Relaxed structures from a DFT study of the Σ55 (756)[11-2] symmetric tilt grain boundary in fcc Ir

They can include metastable forms and reference structures, such as a clean host or a free molecule. Learned potentials proposed many of the starting structures, and made any amorphous part.

One form of the boundary (Ir148), relaxed in r2SCAN:
148
Lattice="4.7091 0 0 1.5697 16.4632 0 0 0 27.6588" pbc="T T T"
Ir 4.315 13.172 0.142
Ir 1.967 11.819 0.318
Ir 4.316 10.46 0.5
Ir 1.967 9.117 0.687
Ir 4.316 7.794 0.873
Ir 1.968 6.468 1.034
Ir 4.317 5.099 1.218
Ir 1.949 3.734 1.409
Ir 4.319 2.381 1.636
Ir 1.962 1.037 1.822
Ir 5.889 16.181 2.025
Ir 3.54 14.833 2.14
Ir 5.882 13.469 2.295
Ir 3.532 12.098 2.497
Ir 1.179 10.743 2.683
Ir 3.536 9.42 2.909
Ir 1.17 8.113 3.131
Ir 3.551 6.769 3.249
Ir 1.201 5.411 3.354
Ir 3.517 4.034 3.553
Ir 1.196 2.664 3.867
Ir 3.488 1.381 4.101
Ir 1.149 0.069 4.327
Ir 2.704 13.824 4.418
Ir 5.072 15.151 4.375
Ir 5.14 12.341 4.602
Ir 2.681 10.949 4.878
Ir 2.736 8.396 5.418
Ir 2.74 5.652 5.515
Ir 5.085 7.059 5.479
Ir 5.084 4.414 5.557
Ir 5.096 9.843 5.676
Ir 1.956 1.611 6.422
Ir 3.514 12.646 6.541
Ir 5.88 13.884 6.582
Ir 3.515 15.291 6.618
Ir 4.306 0.165 6.679
Ir 4.251 2.717 7.219
Ir 2.001 4.109 7.495
Ir 4.273 5.592 7.68
Ir 1.932 6.92 7.722
Ir 4.288 8.3 7.771
Ir 1.918 9.613 7.996
Ir 4.335 10.895 8.231
Ir 1.947 12.265 8.545
Ir 4.34 13.643 8.744
Ir 1.981 15.001 8.848
Ir 4.309 16.345 8.966
Ir 0.397 1.189 9.189
Ir 2.749 2.511 9.415
Ir 0.393 3.867 9.601
Ir 2.743 5.237 9.803
Ir 5.109 6.601 9.957
Ir 2.749 7.949 10.072
Ir 5.101 9.269 10.276
Ir 2.749 10.613 10.461
Ir 5.088 11.966 10.689
Ir 2.747 13.331 10.879
Ir 5.108 14.7 11.063
Ir 2.746 16.026 11.225
Ir 3.536 0.885 11.41
Ir 1.177 2.229 11.597
Ir 3.537 3.587 11.78
Ir 1.176 4.94 11.956
Ir 3.535 6.306 12.124
Ir 1.178 7.639 12.329
Ir 3.533 8.975 12.465
Ir 1.184 10.327 12.667
Ir 3.534 11.663 12.881
Ir 5.885 13.031 13.046
Ir 3.525 14.368 13.26
Ir 5.885 15.72 13.462
Ir 1.961 0.593 13.598
Ir 4.314 1.926 13.803
Ir 1.964 3.291 13.971
Ir 4.312 4.644 14.147
Ir 1.962 6.003 14.33
Ir 4.312 7.347 14.517
Ir 1.963 8.669 14.702
Ir 4.31 9.995 14.864
Ir 1.962 11.364 15.048
Ir 4.33 12.729 15.238
Ir 1.96 14.082 15.466
Ir 4.317 15.426 15.651
Ir 0.39 0.282 15.855
Ir 2.739 1.631 15.97
Ir 0.397 2.994 16.124
Ir 2.747 4.365 16.326
Ir 5.1 5.72 16.512
Ir 2.742 7.043 16.738
Ir 5.109 8.35 16.961
Ir 2.728 9.694 17.079
Ir 5.078 11.052 17.183
Ir 2.762 12.43 17.382
Ir 5.083 13.8 17.696
Ir 2.791 15.082 17.931
Ir 1.207 1.312 18.205
Ir 3.575 2.64 18.247
Ir 5.13 16.395 18.156
Ir 1.138 4.122 18.432
Ir 3.597 5.514 18.708
Ir 3.543 8.067 19.248
Ir 1.194 9.404 19.309
Ir 3.539 10.811 19.345
Ir 1.195 12.049 19.386
Ir 1.183 6.62 19.505
Ir 4.322 14.852 20.251
Ir 2.763 1.172 20.448
Ir 0.399 2.58 20.412
Ir 2.765 3.817 20.37
Ir 1.973 16.299 20.509
Ir 2.028 13.746 21.049
Ir 4.278 12.354 21.325
Ir 2.005 10.871 21.509
Ir 1.99 8.163 21.6
Ir 4.347 9.543 21.552
Ir 4.36 6.85 21.826
Ir 1.944 5.568 22.06
Ir 4.332 4.198 22.374
Ir 1.938 2.82 22.573
Ir 4.298 1.462 22.678
Ir 1.97 0.118 22.796
Ir 5.882 15.274 23.018
Ir 3.53 13.952 23.244
Ir 5.886 12.597 23.43
Ir 3.536 11.226 23.632
Ir 1.169 9.862 23.787
Ir 3.53 8.514 23.902
Ir 1.178 7.195 24.105
Ir 3.53 5.851 24.291
Ir 1.191 4.498 24.518
Ir 3.532 3.133 24.709
Ir 1.171 1.763 24.893
Ir 3.532 0.437 25.054
Ir 2.742 15.578 25.24
Ir 5.102 14.234 25.427
Ir 2.742 12.876 25.609
Ir 5.103 11.523 25.785
Ir 2.744 10.157 25.954
Ir 5.101 8.825 26.158
Ir 2.745 7.488 26.295
Ir 5.095 6.136 26.496
Ir 2.745 4.8 26.71
Ir 0.394 3.432 26.875
Ir 2.754 2.095 27.089
Ir 0.394 0.743 27.291
Ir 4.318 15.87 27.427
Ir 1.965 14.538 27.632

One form of the boundary (Ir148), relaxed in r2SCAN:
148
Lattice="4.7091 0 0 1.5697 16.4632 0 0 0 27.6612" pbc="T T T"
Ir 4.715 12.289 0.052
Ir 2.37 10.934 0.246
Ir 4.71 9.598 0.446
Ir 2.351 8.263 0.586
Ir 4.704 6.933 0.723
Ir 2.352 5.585 0.901
Ir 4.702 4.223 1.063
Ir 2.35 2.871 1.256
Ir 4.705 1.52 1.463
Ir 2.351 0.178 1.631
Ir 1.574 15.316 1.852
Ir 3.921 13.958 2.051
Ir 1.564 12.592 2.231
Ir 3.926 11.241 2.473
Ir 1.567 9.894 2.641
Ir 3.92 8.574 2.837
Ir 1.563 7.23 2.958
Ir 3.927 5.888 3.054
Ir 1.553 4.512 3.212
Ir 3.909 3.151 3.449
Ir 1.565 1.795 3.648
Ir 3.93 0.472 3.88
Ir 3.149 15.603 4.059
Ir 5.512 14.254 4.201
Ir 3.131 12.899 4.401
Ir 5.512 11.533 4.688
Ir 3.086 10.231 4.905
Ir 3.12 7.583 5.243
Ir 5.452 8.943 5.171
Ir 3.079 4.907 5.312
Ir 0.727 6.218 5.268
Ir 0.843 3.423 5.527
Ir 3.054 1.978 5.883
Ir 0.76 0.785 6.179
Ir 4.715 15.868 6.312
Ir 4.696 13.24 6.441
Ir 2.35 14.506 6.385
Ir 1.572 10.538 7.234
Ir 3.916 3.759 7.423
Ir 1.553 5.01 7.465
Ir 3.905 6.376 7.494
Ir 1.547 7.769 7.515
Ir 3.903 9.108 7.527
Ir 3.849 11.646 8.172
Ir 1.606 13.03 8.406
Ir 2.321 0.854 8.494
Ir 3.902 14.554 8.558
Ir 1.539 15.921 8.614
Ir 4.703 2.062 9.157
Ir 2.329 3.379 9.395
Ir 4.715 4.785 9.61
Ir 2.365 6.141 9.703
Ir 4.716 7.503 9.768
Ir 2.342 8.834 9.89
Ir 4.717 10.14 10.144
Ir 2.36 11.474 10.36
Ir 4.724 12.832 10.521
Ir 2.369 14.203 10.713
Ir 4.718 15.557 10.885
Ir 0.799 0.407 11.073
Ir 3.136 1.744 11.312
Ir 0.773 3.103 11.537
Ir 3.134 4.476 11.725
Ir 0.789 5.852 11.897
Ir 3.137 7.186 12.029
Ir 5.496 8.507 12.172
Ir 3.145 9.83 12.35
Ir 5.496 11.179 12.531
Ir 3.154 12.538 12.705
Ir 5.507 13.897 12.888
Ir 3.157 15.237 13.094
Ir 3.944 0.113 13.285
Ir 1.576 1.468 13.489
Ir 3.92 2.814 13.699
Ir 1.564 4.174 13.883
Ir 3.908 5.529 14.076
Ir 1.569 6.866 14.276
Ir 3.927 8.2 14.417
Ir 1.575 9.53 14.554
Ir 3.927 10.878 14.732
Ir 1.577 12.24 14.894
Ir 3.928 13.592 15.086
Ir 1.574 14.943 15.294
Ir 3.928 16.285 15.461
Ir 4.705 1.148 15.683
Ir 2.357 2.506 15.882
Ir 4.715 3.871 16.061
Ir 2.353 5.222 16.303
Ir 4.712 6.569 16.472
Ir 2.359 7.889 16.668
Ir 4.715 9.233 16.789
Ir 2.351 10.575 16.885
Ir 4.725 11.952 17.043
Ir 2.37 13.312 17.279
Ir 4.714 14.669 17.478
Ir 2.348 15.991 17.711
Ir 3.13 0.86 17.889
Ir 0.767 2.21 18.032
Ir 3.148 3.564 18.231
Ir 0.767 4.93 18.518
Ir 3.192 6.232 18.735
Ir 0.827 7.52 19.002
Ir 3.159 8.88 19.073
Ir 5.552 10.246 19.099
Ir 3.2 11.557 19.143
Ir 5.436 13.041 19.357
Ir 3.225 14.485 19.714
Ir 5.519 15.678 20.01
Ir 1.564 0.596 20.143
Ir 3.929 1.957 20.216
Ir 1.583 3.223 20.272
Ir 4.707 5.925 21.065
Ir 4.732 8.694 21.345
Ir 2.374 10.087 21.324
Ir 4.726 11.453 21.296
Ir 2.362 12.704 21.254
Ir 2.376 7.355 21.357
Ir 2.429 4.818 22.002
Ir 4.672 3.433 22.237
Ir 3.957 15.609 22.325
Ir 4.74 0.542 22.445
Ir 2.377 1.909 22.388
Ir 1.576 14.401 22.987
Ir 3.95 13.084 23.226
Ir 1.563 11.678 23.44
Ir 3.914 10.323 23.533
Ir 1.563 8.96 23.598
Ir 3.937 7.629 23.721
Ir 1.562 6.323 23.975
Ir 3.919 4.989 24.191
Ir 1.555 3.632 24.352
Ir 3.909 2.26 24.543
Ir 1.56 0.906 24.715
Ir 5.48 16.056 24.904
Ir 3.143 14.719 25.143
Ir 5.506 13.36 25.367
Ir 3.145 11.987 25.556
Ir 5.49 10.611 25.727
Ir 3.142 9.277 25.86
Ir 0.782 7.956 26.002
Ir 3.133 6.633 26.18
Ir 0.783 5.285 26.362
Ir 3.125 3.925 26.535
Ir 0.772 2.567 26.719
Ir 3.122 1.226 26.924
Ir 2.335 16.35 27.116
Ir 4.703 14.996 27.32
Ir 2.359 13.649 27.529

One form of the boundary (Ir146), relaxed in r2SCAN:
146
Lattice="4.7091 0 0 1.5697 16.4632 0 0 0 27.3007" pbc="T T T"
Ir 1.549 8.112 0.192
Ir 3.914 6.763 0.405
Ir 1.58 5.415 0.644
Ir 3.946 4.066 0.859
Ir 1.591 2.711 1.02
Ir 3.931 1.363 1.177
Ir 1.566 0.048 1.313
Ir 5.479 15.169 1.418
Ir 3.117 13.821 1.544
Ir 5.47 12.459 1.726
Ir 3.12 11.103 1.917
Ir 5.483 9.762 2.125
Ir 3.147 8.415 2.341
Ir 0.785 7.069 2.606
Ir 3.131 5.724 2.833
Ir 0.796 4.364 3.058
Ir 3.141 3.012 3.237
Ir 0.783 1.692 3.444
Ir 3.128 0.345 3.545
Ir 2.342 15.463 3.626
Ir 4.699 14.116 3.714
Ir 2.326 12.748 3.855
Ir 4.682 11.39 4.088
Ir 2.337 10.032 4.303
Ir 4.72 8.716 4.573
Ir 2.361 7.379 4.786
Ir 4.71 6.024 4.998
Ir 2.38 4.669 5.298
Ir 4.659 3.343 5.484
Ir 2.315 2.053 5.792
Ir 4.673 0.698 5.871
Ir 3.855 13.123 5.949
Ir 1.504 14.448 5.911
Ir 3.872 15.807 5.878
Ir 1.605 11.666 6.153
Ir 3.815 10.229 6.522
Ir 1.531 9.053 6.927
Ir 3.936 7.649 6.984
Ir 1.548 6.384 7.064
Ir 3.147 3.706 7.824
Ir 4.686 11.994 8.049
Ir 2.327 13.212 8.089
Ir 4.677 14.601 8.108
Ir 2.329 15.939 8.136
Ir 3.112 0.876 8.159
Ir 0.756 2.205 8.166
Ir 0.719 4.757 8.798
Ir 3.193 6.173 9.037
Ir 0.764 7.695 9.212
Ir 3.108 9.053 9.259
Ir 5.511 10.286 9.728
Ir 3.111 11.63 10.019
Ir 5.495 13.013 10.223
Ir 3.139 14.365 10.304
Ir 1.575 0.611 10.424
Ir 5.493 15.721 10.363
Ir 3.918 1.947 10.545
Ir 1.585 3.26 10.792
Ir 3.941 4.601 11
Ir 1.592 5.957 11.177
Ir 3.936 7.319 11.389
Ir 1.59 8.64 11.65
Ir 3.928 9.976 11.888
Ir 1.549 11.341 12.144
Ir 3.909 12.702 12.333
Ir 1.567 14.073 12.491
Ir 3.921 15.419 12.601
Ir 4.709 0.286 12.702
Ir 2.367 1.618 12.821
Ir 4.732 2.948 13.002
Ir 2.374 4.296 13.184
Ir 4.732 5.661 13.369
Ir 2.378 6.991 13.595
Ir 4.73 8.351 13.842
Ir 2.365 9.7 14.055
Ir 4.699 11.048 14.295
Ir 2.332 12.397 14.509
Ir 4.688 13.752 14.67
Ir 2.348 15.1 14.827
Ir 4.713 16.415 14.964
Ir 0.799 1.294 15.068
Ir 3.162 2.643 15.194
Ir 0.809 4.004 15.376
Ir 3.159 5.361 15.568
Ir 0.796 6.701 15.776
Ir 3.132 8.048 15.992
Ir 5.494 9.394 16.256
Ir 3.148 10.739 16.483
Ir 5.482 12.099 16.709
Ir 3.138 13.451 16.888
Ir 5.496 14.771 17.095
Ir 3.151 16.118 17.195
Ir 3.937 1 17.276
Ir 1.58 2.347 17.364
Ir 3.953 3.715 17.506
Ir 1.596 5.073 17.738
Ir 3.942 6.431 17.954
Ir 1.559 7.747 18.223
Ir 3.918 9.084 18.437
Ir 1.569 10.439 18.648
Ir 3.899 11.795 18.949
Ir 1.62 13.12 19.134
Ir 3.964 14.411 19.442
Ir 2.407 0.657 19.528
Ir 1.605 15.765 19.521
Ir 4.775 2.015 19.562
Ir 2.424 3.34 19.599
Ir 4.673 4.798 19.804
Ir 2.463 6.235 20.172
Ir 4.748 7.41 20.578
Ir 2.343 8.814 20.635
Ir 4.731 10.079 20.714
Ir 3.132 12.757 21.474
Ir 3.951 3.252 21.739
Ir 1.592 4.47 21.699
Ir 3.95 0.525 21.786
Ir 1.602 1.863 21.758
Ir 5.523 14.258 21.817
Ir 3.167 15.588 21.809
Ir 5.56 11.706 22.448
Ir 3.086 10.29 22.687
Ir 3.171 7.41 22.909
Ir 5.515 8.769 22.862
Ir 0.768 6.177 23.378
Ir 3.168 4.834 23.67
Ir 0.784 3.45 23.873
Ir 0.786 0.742 24.013
Ir 3.14 2.098 23.954
Ir 4.704 15.853 24.074
Ir 2.361 14.516 24.196
Ir 4.694 13.203 24.442
Ir 2.338 11.863 24.651
Ir 4.686 10.506 24.827
Ir 2.343 9.144 25.039
Ir 4.689 7.823 25.3
Ir 2.351 6.487 25.538
Ir 4.73 5.122 25.794
Ir 2.37 3.761 25.983
Ir 4.712 2.391 26.141
Ir 2.358 1.044 26.251
Ir 1.57 16.178 26.352
Ir 3.912 14.845 26.471
Ir 1.547 13.515 26.652
Ir 3.905 12.168 26.834
Ir 1.547 10.802 27.02
Ir 3.901 9.472 27.245

The cleaved cell (Ir148), relaxed in r2SCAN:
148
Lattice="4.7091 0 0 1.5697 16.4632 0 0 0 40.6588" pbc="T T F"
Ir 3.527 12.738 6.874
Ir 5.887 13.981 7.011
Ir 3.533 15.318 7.17
Ir 4.307 0.181 7.358
Ir 1.953 1.499 7.53
Ir 4.313 2.842 7.713
Ir 1.951 4.197 7.893
Ir 4.301 5.536 8.068
Ir 1.947 6.875 8.242
Ir 4.298 8.216 8.416
Ir 1.931 9.544 8.591
Ir 4.296 10.91 8.698
Ir 1.937 12.211 8.858
Ir 4.328 13.62 9.135
Ir 1.976 14.987 9.333
Ir 4.318 16.335 9.504
Ir 0.394 1.219 9.687
Ir 2.749 2.553 9.867
Ir 0.391 3.896 10.044
Ir 2.746 5.241 10.216
Ir 5.098 6.594 10.399
Ir 2.738 7.942 10.566
Ir 5.09 9.294 10.742
Ir 2.742 10.641 10.92
Ir 5.101 11.983 11.111
Ir 2.748 13.324 11.303
Ir 5.102 14.671 11.482
Ir 2.74 16.021 11.673
Ir 3.53 0.897 11.867
Ir 1.183 2.249 12.051
Ir 3.542 3.601 12.235
Ir 1.186 4.943 12.402
Ir 3.537 6.294 12.573
Ir 1.175 7.632 12.772
Ir 3.528 8.974 12.923
Ir 1.183 10.328 13.115
Ir 3.534 11.662 13.323
Ir 5.886 13.024 13.495
Ir 3.52 14.367 13.7
Ir 5.875 15.721 13.9
Ir 1.949 0.594 14.061
Ir 4.312 1.929 14.253
Ir 1.967 3.291 14.429
Ir 4.321 4.645 14.611
Ir 1.962 6.003 14.785
Ir 4.307 7.347 14.965
Ir 1.957 8.666 15.15
Ir 4.309 9.998 15.314
Ir 1.963 11.366 15.497
Ir 4.33 12.729 15.684
Ir 1.954 14.078 15.91
Ir 4.311 15.424 16.088
Ir 0.388 0.282 16.3
Ir 2.739 1.631 16.426
Ir 0.398 2.997 16.58
Ir 2.747 4.37 16.779
Ir 5.101 5.721 16.965
Ir 2.74 7.045 17.192
Ir 5.108 8.356 17.403
Ir 2.727 9.697 17.527
Ir 5.08 11.053 17.635
Ir 2.763 12.433 17.834
Ir 5.083 13.801 18.142
Ir 2.793 15.082 18.385
Ir 5.131 16.399 18.603
Ir 1.21 1.31 18.658
Ir 3.576 2.638 18.701
Ir 1.139 4.124 18.885
Ir 3.607 5.519 19.161
Ir 3.547 8.065 19.708
Ir 1.193 9.402 19.755
Ir 3.539 10.811 19.795
Ir 1.196 12.054 19.837
Ir 1.192 6.608 19.977
Ir 4.331 14.839 20.682
Ir 2.766 3.822 20.822
Ir 2.763 1.17 20.904
Ir 0.4 2.579 20.864
Ir 1.978 16.296 20.951
Ir 2.038 13.751 21.497
Ir 4.278 12.355 21.773
Ir 4.349 9.541 22.001
Ir 2.007 10.87 21.957
Ir 1.992 8.167 22.055
Ir 4.363 6.851 22.274
Ir 1.944 5.569 22.517
Ir 4.332 4.201 22.825
Ir 1.941 2.822 23.024
Ir 4.297 1.466 23.132
Ir 1.968 0.125 23.256
Ir 5.88 15.276 23.467
Ir 3.531 13.953 23.694
Ir 5.886 12.601 23.88
Ir 3.537 11.228 24.079
Ir 1.17 9.862 24.233
Ir 3.527 8.514 24.359
Ir 1.172 7.192 24.571
Ir 3.523 5.847 24.748
Ir 1.19 4.498 24.975
Ir 3.533 3.134 25.162
Ir 1.17 1.766 25.345
Ir 3.527 0.435 25.508
Ir 2.737 15.578 25.694
Ir 5.102 14.235 25.874
Ir 2.751 12.877 26.048
Ir 5.107 11.523 26.23
Ir 2.742 10.161 26.406
Ir 5.089 8.826 26.598
Ir 2.736 7.489 26.758
Ir 5.09 6.135 26.959
Ir 2.747 4.793 27.164
Ir 0.395 3.43 27.336
Ir 2.752 2.096 27.544
Ir 0.388 0.742 27.736
Ir 4.314 15.863 27.886
Ir 1.967 14.525 28.086
Ir 4.325 13.175 28.257
Ir 1.972 11.833 28.423
Ir 4.323 10.48 28.608
Ir 1.961 9.128 28.792
Ir 4.309 7.79 28.986
Ir 1.963 6.439 29.177
Ir 4.318 5.092 29.356
Ir 1.962 3.751 29.548
Ir 4.312 2.41 29.739
Ir 1.95 1.062 29.917
Ir 5.877 16.173 30.093
Ir 3.528 14.826 30.26
Ir 5.886 13.472 30.442
Ir 3.531 12.127 30.615
Ir 1.179 10.785 30.792
Ir 3.534 9.451 30.972
Ir 1.179 8.103 31.155
Ir 3.546 6.756 31.325
Ir 1.189 5.388 31.524
Ir 3.506 3.979 31.801
Ir 1.157 2.678 31.961
Ir 3.501 1.313 32.068
Ir 2.729 16.448 32.242
Ir 5.086 15.107 32.416
Ir 2.731 13.768 32.59
Ir 5.09 12.428 32.766
Ir 2.744 11.074 32.945
Ir 5.092 9.731 33.129
Ir 2.738 8.412 33.301
Ir 5.102 7.086 33.489
Ir 2.748 5.749 33.648
Ir 5.097 4.507 33.785
